Relaxed surfaces of Bi2S2Te (R-3m)

Miller indices refer to the conventional cell with roughly a = 4.2 Å, c = 59.9 Å. A slab's termination, or an adsorbate's site, needn't be the most stable one. Unless it was free, the lattice is the bulk crystal's, which may come from another functional.

A (0001) slab (4 Bi, 4 S and 2 Te atoms), relaxed in r2SCAN:
10
Lattice="4.1552 0 0 -2.0776 3.5985 0 0 0 31.5934" pbc="T T F"
S 0 0 7.269
Bi 0 2.399 8.603
S 2.078 1.199 10.432
Bi 0 0 12.223
Te 0 2.399 14.051
Te 2.078 1.199 17.543
Bi 0 0 19.371
S 0 2.399 21.162
Bi 2.078 1.199 22.99
S 0 0 24.325

A (0001) slab (4 Bi, 4 S and 2 Te atoms), relaxed in r2SCAN:
10
Lattice="4.1552 0 0 -2.0776 3.5985 0 0 0 31.1016" pbc="T T F"
Te 0 0 7.241
Bi 0 2.399 9.061
S 2.078 1.199 10.856
Bi 0 0 12.677
S 0 2.399 14.014
S 2.078 1.199 17.088
Bi 0 0 18.424
S 0 2.399 20.246
Bi 2.078 1.199 22.041
Te 0 0 23.86
